Relaxed surfaces of Sr5Sb2As (Pnma)

Miller indices refer to the conventional cell with roughly a = 13.3 Å, b = 9.9 Å, c = 8.7 Å. A slab's termination, or an adsorbate's site, needn't be the most stable one. Unless it was free, the lattice is the bulk crystal's, which may come from another functional.

A (301) slab (12 As, 24 Sb and 60 Sr atoms, net moment 11.5 μB), relaxed in r2SCAN+rVV10 with the first 40 atoms held:
96
Lattice="9.8348 0 0 0 28.9593 0 0 0 26.9308" pbc="T T F"
Sr 7.376 0.311 11.326
Sr 7.376 6.13 11.391
Sr 2.459 6.414 11.44
Sr 2.459 14.818 11.38
Sr 7.376 22.545 11.595
Sr 2.459 22.83 11.645
Sr 7.376 14.141 11.655
Sr 2.459 28.649 11.71
Sr 5.276 26.107 11.869
Sr 9.476 26.107 11.869
Sr 7.376 18.434 12.494
Sr 2.459 18.306 12.753
As 2.459 25.608 13.006
Sb 0.102 20.776 13.152
Sb 4.816 20.776 13.152
Sr 5.276 8.77 13.318
Sr 9.476 8.77 13.318
As 7.376 11.3 13.344
Sb 5.019 16.005 13.262
Sb 9.733 16.005 13.262
As 2.459 9.983 13.587
Sr 0.359 12.512 13.612
Sr 4.558 12.512 13.612
Sb 0.102 5.278 13.668
Sb 4.816 5.278 13.668
Sb 5.019 0.507 13.779
Sb 9.733 0.507 13.779
As 7.376 24.634 13.925
Sr 7.376 2.977 14.177
Sr 2.459 2.848 14.436
Sr 0.359 24.135 15.062
Sr 4.558 24.135 15.062
Sr 7.376 21.593 15.221
Sr 2.459 7.142 15.276
Sr 7.376 27.412 15.286
Sr 2.459 27.697 15.336
Sr 7.376 14.869 15.491
Sr 2.459 15.153 15.54
Sr 7.376 6.465 15.55
Sr 2.459 20.972 15.605
Sr 7.376 1.289 7.742
Sr 7.376 21.927 7.712
Sr 2.459 8.14 7.75
Sr 2.459 1.318 7.911
Sr 5.083 5.147 8.137
Sr 9.669 5.147 8.137
Sr 7.376 25.953 8.601
Sr 2.459 25.748 8.807
As 2.459 4.06 9.238
Sb 0.052 28.334 9.194
Sb 4.866 28.334 9.194
As 7.376 18.891 9.302
Sr 5.094 16.348 9.392
Sr 9.658 16.348 9.392
Sb 5 23.531 9.376
Sb 9.752 23.531 9.376
As 2.459 17.923 9.686
Sb 4.953 8.063 9.823
Sb 9.799 8.063 9.823
Sr 0.301 20.138 9.836
Sr 4.617 20.138 9.836
As 7.376 3.415 9.905
Sr 7.376 10.685 10.041
Sb 0.074 13.057 9.971
Sb 4.844 13.057 9.971
Sr 2.459 10.749 10.521
Sr 0.332 2.868 11.201
Sr 4.586 2.868 11.201
Sr 5.249 18.415 15.73
Sr 9.503 18.415 15.73
Sr 7.376 10.534 16.41
Sr 2.459 10.597 16.89
Sb 4.991 8.226 16.96
Sb 9.761 8.226 16.96
As 2.459 17.868 17.026
Sr 5.218 1.145 17.095
Sr 9.534 1.145 17.095
Sb 0.035 13.219 17.108
Sb 4.882 13.219 17.108
As 7.376 3.359 17.244
Sr 0.176 4.935 17.539
Sr 4.741 4.935 17.539
As 2.459 2.392 17.629
Sb 0.083 26.711 17.555
Sb 4.835 26.711 17.555
As 7.376 17.223 17.693
Sb 4.969 21.908 17.736
Sb 9.783 21.908 17.736
Sr 7.376 24.494 18.124
Sr 2.459 24.289 18.33
Sr 0.166 16.136 18.793
Sr 4.752 16.136 18.793
Sr 7.376 19.965 19.02
Sr 7.376 13.143 19.18
Sr 2.459 19.994 19.189
Sr 2.459 28.315 19.218

A (110) slab (8 As, 16 Sb and 40 Sr atoms, net moment 8 μB), relaxed in r2SCAN+rVV10:
64
Lattice="8.6082 0 0 0 16.3843 0 0 0 30.6004" pbc="T T F"
Sr 5.805 0.882 7.947
Sr 5.724 12.492 7.92
Sr 7.462 8.915 8.088
Sr 7.35 4.596 8.232
Sb 4.157 3.544 8.85
Sb 0.29 11.755 8.875
Sr 3.68 6.783 9.044
As 0.497 6.787 9.443
Sr 8.3 14.92 9.402
As 4.945 14.851 9.597
Sb 4.814 9.916 9.883
Sb 8.181 1.848 10.094
Sr 2.799 0.797 10.36
Sr 2.998 12.821 10.937
Sr 1.57 9.262 10.968
Sr 1.588 4.479 11.164
Sr 6.945 7.223 11.683
Sr 7.093 11.953 11.681
Sr 5.625 3.55 11.824
Sr 5.875 15.803 12.319
Sb 0.546 14.524 12.646
Sb 3.798 6.468 12.729
As 3.648 1.634 13.218
Sr 0.395 1.432 13.343
Sr 4.64 9.705 13.285
As 7.94 9.506 13.455
Sb 8.079 4.697 13.871
Sb 4.839 13.006 14.058
Sr 1.597 11.71 14.421
Sr 1.243 7.551 14.87
Sr 2.72 3.972 14.987
Sr 2.819 15.573 15.057
Sr 5.789 6.715 15.544
Sr 5.889 1.931 15.613
Sr 7.365 14.737 15.73
Sr 7.011 10.578 16.18
Sb 3.769 9.282 16.542
Sb 0.53 1.206 16.729
As 0.668 12.781 17.145
Sr 8.213 4.472 17.257
Sr 3.968 12.583 17.315
As 4.961 4.27 17.382
Sb 4.81 15.82 17.872
Sb 8.062 7.764 17.955
Sr 2.733 6.485 18.281
Sr 2.983 2.353 18.777
Sr 1.515 10.335 18.92
Sr 1.663 15.065 18.918
Sr 7.02 1.424 19.436
Sr 7.039 13.026 19.633
Sr 5.61 9.467 19.664
Sr 5.809 5.106 20.24
Sb 0.427 4.055 20.506
Sb 3.795 12.372 20.718
As 3.663 7.437 21.003
Sr 0.308 7.367 21.199
As 8.111 15.501 21.157
Sr 4.928 15.505 21.556
Sb 8.318 10.532 21.725
Sb 4.451 2.359 21.75
Sr 1.258 1.307 22.368
Sr 1.146 13.373 22.512
Sr 2.803 5.022 22.653
Sr 2.884 9.795 22.681

A (311) slab (12 As, 24 Sb and 60 Sr atoms, net moment 11.8 μB), relaxed in r2SCAN+rVV10:
96
Lattice="13.07 0 0 3.9388 23.438 0 0 0 27.9313" pbc="T T F"
Sr 12.24 18.172 7.829
Sr 13.112 1.568 7.949
Sb 9.835 1.798 8.284
Sb 10.806 21.002 8.332
Sr 14.289 21.821 8.541
Sr 8.484 18.633 8.65
Sr 3.463 3.584 8.977
As 10.293 16.304 9.362
Sr 7.413 3.71 9.502
Sr 7.754 22.398 9.461
Sr 11.004 5.021 9.782
As 13.648 3.673 10.135
Sr 10.196 13.195 10.101
Sb 14.49 18.672 10.127
Sb 4.358 22.433 10.082
Sr 5.104 9.31 10.282
Sr 4.752 18.944 10.343
Sr 7.69 0.086 10.459
Sb 5.072 6.106 10.611
Sb 8.13 10.319 10.592
As 4.981 1.571 10.761
Sr 12.848 15.819 10.835
Sr 11.357 1.465 11.149
Sr 11.357 19.496 11.294
Sr 1.737 6.151 11.444
As 12.934 12.738 11.416
Sr 6.431 12.97 11.396
Sr 8.295 7.037 11.836
Sb 7.879 19.859 11.807
Sr 2.007 1.844 12.031
Sb 5.133 15.934 12.045
Sr 8.684 16.523 12.081
Sb 11.814 7.45 12.334
Sr 14.949 21.294 12.312
Sb 9.049 3.592 12.4
Sr 2.75 13.491 12.401
Sr 14.193 10.091 12.473
Sr 10.671 10.617 12.638
Sr 5.602 3.731 12.921
As 4.221 10.876 12.905
Sr 5.521 21.791 13.23
Sr 15.328 17.258 13.323
As 11.905 21.769 13.364
Sr 9.169 23.189 13.489
Sr 12.192 4.292 13.645
Sb 8.842 13.476 13.579
Sb 11.857 17.172 13.735
Sr 4.3 7.619 13.835
Sr 7.039 10.449 14.096
Sb 12.552 0.895 14.197
Sr 12.217 13.776 14.287
Sb 2.497 4.591 14.353
Sr 6.109 18.316 14.442
Sr 9.081 0.81 14.609
As 3.373 19.736 14.567
Sr 9.757 19.715 14.701
As 7.119 7.191 15.026
Sr 5.738 14.336 15.01
Sr 13.738 7.451 15.294
Sr 8.589 4.577 15.53
Sr 10.217 7.977 15.458
Sb 15.36 14.475 15.532
Sb 12.595 10.617 15.597
Sr 13.399 20.212 15.619
Sr 2.656 1.544 15.851
Sb 6.207 2.134 15.886
Sr 9.333 16.223 15.9
Sr 3.044 11.031 16.095
Sb 7.399 21.647 16.124
Sr 4.908 5.098 16.535
As 11.475 5.33 16.515
Sr 9.602 11.917 16.488
Sr 3.921 22.01 16.637
Sr 13.052 16.603 16.783
Sr 11.562 2.249 17.097
As 6.358 16.497 17.17
Sb 3.21 7.748 17.34
Sb 6.267 11.962 17.321
Sr 3.65 17.981 17.472
Sr 6.235 8.757 17.649
Sr 10.526 22.562 17.588
Sr 1.143 4.872 17.831
As 10.761 14.394 17.796
Sb 10.92 19.073 17.849
Sb 13.858 22.834 17.805
Sr 13.405 13.046 18.149
Sr 3.926 14.357 18.43
Sr 7.524 19.107 18.47
As 1.046 1.763 18.57
Sr 7.876 14.483 18.954
Sr 6.794 22.873 19.281
Sr 14.059 19.685 19.39
Sb 14.574 16.27 19.647
Sb 4.472 20.504 19.599
Sr 11.297 16.499 19.982
Sr 16.108 23.334 20.102

A (112) slab (12 As, 24 Sb and 60 Sr atoms, net moment 12 μB), relaxed in r2SCAN+rVV10:
96
Lattice="16.3843 0 0 -4.5776 17.933 0 0 0 26.6012" pbc="T T F"
Sr 10.955 15.824 7.957
Sb 8.368 17.841 8.022
Sr 5.16 16.9 8.083
Sr 7.162 8.248 8.191
Sr -0.916 15.595 8.372
Sr -1.134 6.093 8.453
Sb 3.983 8.174 8.498
Sr 10.349 6.085 8.587
Sr 4.274 11.414 8.703
Sr 0.268 11.496 8.689
Sb 10.236 9.34 8.859
Sr 3.839 1.695 9.032
Sr 15.443 1.752 9.154
As -3.066 17.683 9.197
As -1.145 9.018 9.283
Sb 1.862 17.362 9.256
Sr 12.453 11.753 9.828
Sr 8.171 11.941 9.845
As 12.791 4.891 9.881
Sb 5.568 14.268 9.941
Sr 4.495 5.333 10.051
Sb 1.107 4.357 10.2
Sr 11.752 1.977 10.285
As 10.399 14.008 10.444
Sr 7.406 2.454 10.477
Sr 2.275 14.303 10.519
Sb 7.792 5.888 10.569
Sr 1.477 7.952 10.616
Sr 12.853 8.017 10.724
Sr 8.258 16.111 10.925
Sb -1.061 13.671 11.131
Sr -3.695 15.687 11.345
Sr 5.282 8.978 11.497
Sb 2.522 11.097 11.574
Sr 1.418 1.45 12
Sr 4.555 16.915 11.974
Sr 9.424 8.629 12.082
Sr -0.883 10.421 12.094
Sr 0.011 16.964 12.113
Sb 14.464 1.045 12.315
Sr 14.663 4.56 12.281
Sb 4.597 2.453 12.417
Sr 10.559 4.917 12.509
As 9.477 2.076 12.804
As 7.47 10.829 12.888
Sb 12.25 10.512 13.037
Sr 5.22 12.908 12.976
Sr 9.685 12.836 13.236
Sr 2.122 5.098 13.365
Sr 6.587 5.025 13.625
Sb -0.443 7.421 13.564
As 4.337 7.104 13.713
As 2.329 15.857 13.797
Sr 1.248 13.016 14.092
Sb 7.21 15.48 14.185
Sr -2.856 13.373 14.321
Sb -2.657 16.888 14.286
Sr 11.796 0.969 14.488
Sr 12.69 7.512 14.507
Sr 2.383 9.304 14.519
Sr 7.251 1.018 14.627
Sr 10.389 16.484 14.601
Sb 9.285 6.836 15.027
Sr 6.525 8.955 15.104
Sr 15.502 2.246 15.256
Sb 12.868 4.262 15.47
Sr 3.549 1.822 15.676
Sr -1.046 9.916 15.877
Sr 10.329 9.981 15.985
Sb 4.015 12.045 16.032
Sr 9.532 3.63 16.082
Sr 4.401 15.479 16.125
As 1.408 3.925 16.158
Sr 0.055 15.956 16.317
Sb 10.7 13.576 16.401
Sr 7.312 12.6 16.55
Sb 6.239 3.665 16.66
As -0.984 13.042 16.72
Sr 3.635 5.992 16.756
Sr -0.647 6.18 16.773
Sb 9.945 0.571 17.345
As 12.952 8.915 17.318
As 14.873 0.25 17.405
Sr -3.636 16.181 17.447
Sr 7.968 16.238 17.569
Sb 1.57 8.593 17.742
Sr 11.539 6.437 17.912
Sr 7.532 6.519 17.898
Sr 1.458 11.848 18.014
Sb 7.824 9.759 18.103
Sr 12.941 11.84 18.148
Sr 12.723 2.338 18.229
Sr 4.645 9.685 18.41
Sr 6.647 1.033 18.518
Sb 3.439 0.092 18.58
Sr 0.852 2.109 18.644

A (211) slab (12 As, 24 Sb and 60 Sr atoms, net moment 12 μB), relaxed in r2SCAN+rVV10:
96
Lattice="13.07 0 0 -1.7308 18.4269 0 0 0 29.3472" pbc="T T F"
Sr 10.258 12.326 7.888
Sr 0.013 0.629 8.037
Sb 9.821 0.975 8.443
Sr 3.471 2.86 8.571
Sr 5.29 8.719 8.556
Sb 8.243 9.757 8.853
Sr 6.538 12.586 8.939
Sr 8.438 16.08 8.877
Sr 7.435 3.23 9.111
Sb 5.024 15.508 9.126
Sr 11.025 4.474 9.154
As -0.163 12.078 9.158
Sb 5.027 5.69 9.617
As 0.593 3.132 9.669
Sr 2.654 13.238 9.665
Sr 2.063 17.089 10.02
Sr 1.725 5.782 10.51
Sr 1.159 9.787 10.493
Sr 8.375 6.829 10.737
As 4.231 10.767 10.693
Sb -1.363 17.123 10.684
Sr 5.892 18.321 10.746
As 4.974 1.402 10.809
Sr 10.712 10.415 10.906
Sb 11.826 7.237 11.096
Sb 8.832 13.486 11.214
Sr 11.439 1.352 11.253
Sr -0.836 13.862 11.492
Sr 2.035 1.891 12.002
Sb 9.051 3.583 12.049
Sr 7.051 10.586 12.136
Sr 5.695 14.509 12.224
Sr 4.344 7.816 12.359
Sr 5.665 3.941 12.469
Sb 2.215 14.907 12.701
Sr 9.344 16.328 13.007
Sr 12.111 4.532 13.248
Sb 2.494 4.95 13.641
As 7.125 7.568 13.568
Sb -0.392 11.042 13.64
Sr 3.039 11.62 13.564
Sr 0.721 7.843 13.734
Sr 5.258 0.088 13.78
Sr -0.12 17.077 13.84
As 6.355 17.156 13.778
Sr 10.176 8.583 14.263
Sb 12.605 1.337 14.402
Sr 9.593 12.409 14.531
Sr 9.147 1.464 14.816
Sb 6.134 12.536 14.946
Sr 8.563 5.29 15.084
Sr 4.059 15.223 15.507
Sr 4.949 6.03 15.614
Sr 0.412 13.785 15.568
As 10.654 15.144 15.569
Sb 6.061 2.831 15.707
Sb 3.176 8.923 15.706
Sr 2.631 2.253 15.783
As 11.615 6.305 15.779
Sr 6.629 9.341 16.1
Sr 7.665 15.972 16.341
Sb 1.724 17.393 16.646
Sr 0.004 9.932 16.878
Sr 1.326 6.057 16.988
Sr 11.314 17.791 17.123
Sr 11.688 3.287 17.211
Sb 9.689 10.29 17.298
Sr 3.634 11.982 17.345
Sr 6.506 0.011 17.855
Sb 9.908 0.387 18.133
Sr 7.301 12.521 18.095
Sb 6.914 6.636 18.251
Sr 8.028 3.458 18.441
As 0.696 12.471 18.538
Sr 10.365 7.044 18.61
Sr 11.117 13.979 18.601
As 1.438 3.106 18.654
Sb 5.302 15.177 18.663
Sr 3.944 8.091 18.837
Sr 4.511 4.086 18.854
Sr 1.875 15.211 19.327
Sr 3.016 0.635 19.682
Sb 0.642 8.183 19.73
As 5.076 10.741 19.678
As 5.832 1.795 20.189
Sr 7.715 9.399 20.193
Sr 11.304 10.643 20.236
Sb -1.085 16.792 20.221
Sr 12.201 1.287 20.408
Sb 10.497 4.116 20.494
Sr 8.571 16.22 20.47
Sr 0.379 5.154 20.791
Sr 2.199 11.013 20.776
Sb 8.918 12.898 20.904
Sr 5.657 13.245 21.31
Sr 8.482 1.547 21.459

A (011) slab (8 As, 16 Sb and 40 Sr atoms, net moment 8 μB), relaxed in r2SCAN+rVV10 with the first 24 atoms held:
64
Lattice="13.07 0 0 0 13.1043 0 0 0 27.6297" pbc="T T F"
As 11.643 6.742 11.712
As 5.108 12.915 11.712
Sr 4.925 6.583 11.922
Sr 11.46 13.074 11.922
Sr 2.05 0.978 12.018
Sr 8.585 5.574 12.018
Sr 1.325 7.53 12.846
Sr 7.86 12.127 12.846
Sr 10.417 9.213 13.113
Sr 3.882 10.444 13.113
Sb 6.988 8.798 13.452
Sb 0.453 10.858 13.452
Sb 12.617 2.246 14.177
Sb 6.082 4.306 14.177
Sr 9.188 2.661 14.517
Sr 2.653 3.892 14.517
Sr 5.21 0.978 14.784
Sr 11.745 5.574 14.784
Sr 4.485 7.53 15.612
Sr 11.02 12.127 15.612
Sr 1.61 0.031 15.708
Sr 8.145 6.522 15.708
As 7.962 0.189 15.918
As 1.427 6.363 15.918
Sb 5.213 2.386 7.836
Sb 11.748 4.166 7.836
Sr 1.799 2.662 8.195
Sr 8.334 3.89 8.195
Sr 11.102 0.896 8.351
Sr 4.567 5.657 8.351
Sr 10.148 7.58 9.025
Sr 3.613 12.076 9.025
Sr 7.192 0.035 9.167
Sr 0.657 6.517 9.167
As 0.668 0.149 9.483
As 7.203 6.404 9.483
Sb 3.132 8.757 9.999
Sb 9.667 10.899 9.999
Sr 6.57 9.396 10.07
Sr 0.035 10.261 10.07
Sb 9.065 2.168 11.024
Sb 2.53 4.384 11.024
Sr 5.62 2.813 11.145
Sr 12.155 3.739 11.145
Sr 0.915 9.365 16.484
Sr 7.45 10.291 16.484
Sb 10.54 8.72 16.606
Sb 4.005 10.936 16.606
Sb 3.403 2.205 17.631
Sr 13.035 2.843 17.56
Sr 6.5 3.709 17.56
Sb 9.938 4.347 17.631
As 5.867 6.701 18.147
As 12.402 12.956 18.147
Sr 12.412 6.587 18.463
Sr 5.877 13.07 18.463
Sr 9.457 1.028 18.605
Sr 2.922 5.524 18.605
Sr 8.503 7.448 19.279
Sr 1.968 12.209 19.279
Sr 4.736 9.214 19.435
Sr 11.271 10.442 19.435
Sb 1.322 8.938 19.793
Sb 7.857 10.719 19.793
